Relaxed crystal structures

Ti2NbAl3 (Cmmm), relaxed in r2SCAN:
{"group": "Cmmm", "cell": {"a": 3.979, "b": 11.959, "c": 4.087}, "sites": [["Nb", "2a", 0, 0, 0], ["Ti", "4i", 0, 0.3332, 0], ["Al", "2c", 0.5, 0, 0.5], ["Al", "4j", 0, 0.1683, 0.5]]}

ScNb2Al3 (Cmmm), relaxed in r2SCAN:
{"group": "Cmmm", "cell": {"a": 4.15, "b": 12.127, "c": 4.139}, "sites": [["Sc", "2a", 0, 0, 0], ["Nb", "4i", 0, 0.3284, 0], ["Al", "2c", 0.5, 0, 0.5], ["Al", "4j", 0, 0.1687, 0.5]]}

Zr2TiAl3 (R-3m), relaxed in r2SCAN:
{"group": "R-3m", "cell": {"a": 5.36, "c": 13.291}, "sites": [["Zr", "6c", 0, 0, 0.3725], ["Ti", "3a", 0, 0, 0], ["Al", "9d", 0.5, 0, 0.5]]}

Zr2BeAl3 (R-3m), relaxed in r2SCAN:
{"group": "R-3m", "cell": {"a": 5.252, "c": 12.49}, "sites": [["Zr", "6c", 0, 0, 0.3751], ["Be", "3a", 0, 0, 0], ["Al", "9d", 0.5, 0, 0.5]]}

ScTi2Al3 (Cmmm), relaxed in PBEsol:
{"group": "Cmmm", "cell": {"a": 4.069, "b": 12.169, "c": 4.067}, "sites": [["Sc", "2a", 0, 0, 0], ["Ti", "4i", 0, 0.329, 0], ["Al", "2c", 0.5, 0, 0.5], ["Al", "4j", 0, 0.1706, 0.5]]}

Zr2CrAl3 (R-3m), relaxed in r2SCAN:
{"group": "R-3m", "cell": {"a": 5.35, "c": 12.84}, "sites": [["Zr", "6c", 0, 0, 0.3723], ["Cr", "3a", 0, 0, 0], ["Al", "9d", 0.5, 0, 0.5]]}

Sc2MnAl3 (R-3m), relaxed in r2SCAN:
{"group": "R-3m", "cell": {"a": 5.365, "c": 12.798}, "sites": [["Sc", "6c", 0, 0, 0.3733], ["Mn", "3a", 0, 0, 0], ["Al", "9d", 0.5, 0, 0.5]]}

Zr2VAl3 (Cmcm), relaxed in r2SCAN:
{"group": "Cmcm", "cell": {"a": 5.337, "b": 9.251, "c": 8.695}, "sites": [["Zr", "8f", 0, 0.3295, 0.0652], ["V", "4c", 0, 0.8325, 0.25], ["Al", "4a", 0, 0, 0], ["Al", "8g", 0.2405, 0.585, 0.25]]}

Zr2VAl3 (P4/mmm), relaxed in r2SCAN:
{"group": "P4/mmm", "cell": {"a": 3.022, "c": 11.655}, "sites": [["V", "1a", 0, 0, 0], ["Zr", "2g", 0, 0, 0.3199], ["Al", "2h", 0.5, 0.5, 0.1415], ["Al", "1d", 0.5, 0.5, 0.5]]}
